Relaxed crystal structures

TlMoO3 (Pm-3m), relaxed in r2SCAN:
{"group": "Pm-3m", "cell": {"a": 3.981}, "sites": [["Tl", "1a", 0, 0, 0], ["Mo", "1b", 0.5, 0.5, 0.5], ["O", "3c", 0, 0.5, 0.5]]}

AgMoO3 (Pm-3m), relaxed in PBEsol:
{"group": "Pm-3m", "cell": {"a": 3.875}, "sites": [["Ag", "1a", 0, 0, 0], ["Mo", "1b", 0.5, 0.5, 0.5], ["O", "3c", 0, 0.5, 0.5]]}

PbHgO3 (R-3c), relaxed in PBEsol:
{"group": "R-3c", "cell": {"a": 5.797, "c": 14.497}, "sites": [["Hg", "6a", 0, 0, 0.25], ["Pb", "6b", 0, 0, 0], ["O", "18e", 0.3757, 0, 0.25]]}
